Crystal record: W2Mo2Si7Ge (I4mm)

This crystal was derived from WMoGe4 (P4/mmm; itself a constructed crystal) by replacing 87.5% of the Ge by Si in an ordered pattern.

The geometry is from r2SCAN (our DFT code, 500 eV cutoff) under symmetry constraints. Values from the hybrid HSE06 (our DFT code), PBEsol (our DFT code) and the machine-learned potential PET-OMat-S follow a separate relaxation.

Computing times, on virtual CPUs of a shared AMD EPYC server
Method | k-points | One run
r2SCAN (our DFT code) | 7×7×7 | 55 s on 1 CPU
PBEsol (our DFT code) | 7×7×7 | 41 s on 1 CPU
r2SCAN+rVV10 (VASP) | 7×7×7 | not given
HSE06 (our DFT code) | 7×7×7 | 58 s on 8 CPUs
PET-OMat-S | n/a | under 1 s on 1 CPU
PBEsol+DMFT (w2dynamics) | 8×8×8 | not given
One run is the wall time to compute the 12-atom cell from scratch, at fixed geometry with those k-points, plus any analysis of its bands, orbitals and charges, which differs between methods. DMFT's k-points and times are for primitive cells, which can have fewer atoms, and one run covers its bands and all the iterations of its loop.

HSE06 tends to make a metal's bands too wide and its moments too large, so a GGA is often nearer to measurement. The density of states is a broadened average over interpolated bands, and can be 20% or more from the value at the Fermi level itself.

The crystal is tetragonal (I4mm). Its primitive cell in extended XYZ format, in Å:
12
Lattice="-3.2218 3.2218 0 -3.2218 -3.2218 0 3.2218 0 7.8568" pbc="T T T"
Si 0 0 2.652
Si 0 0 5.22
Si -3.222 0 5.246
Si -1.611 -1.611 1.271
Si -1.611 1.611 1.271
Si -1.611 -1.611 6.553
Si -1.611 1.611 6.553
Ge -3.222 0 2.635
Mo -1.611 -1.611 3.951
Mo -1.611 1.611 3.951
W 0 0 0.008
W 0 0 7.83

At 0 K, r2SCAN finds no imaginary vibration at the zone centre. Its r2SCAN energy of mixing from WMoGe4 and WMoSi4 in the P4/mmm structure is +9 meV/atom.

Property | r2SCAN | HSE06 | PBEsol | PET-OMat-S
Formation energy (eV/atom) | −0.333 | −0.405 | −0.471 | −0.350
Volume per atom (Å³) | 13.59 | 13.49 | 13.51 | 13.83
Bulk modulus (GPa) | n/a | n/a | 221 | 203
Density of states within 0.4 eV of E_F (states/eV per atom) | 0.11 | 0.07 | 0.14 | n/a
Shear modulus (GPa) | n/a | n/a | 190 | 155
Debye temperature from elasticity (K) | n/a | n/a | 651 | 592

It has no band gap in r2SCAN, and the states at the Fermi level are mainly Mo d, W d and Si p. It has none in HSE06 either. Dynamical mean-field theory (PBEsol+DMFT in w2dynamics; U = 3.2 eV and J = 0.53 eV on Mo d) describes the paramagnet at 600 K. Such results depend on U and J. The paramagnet is a Fermi liquid. It has a mass enhancement of 1.0 and no large unscreened d moment.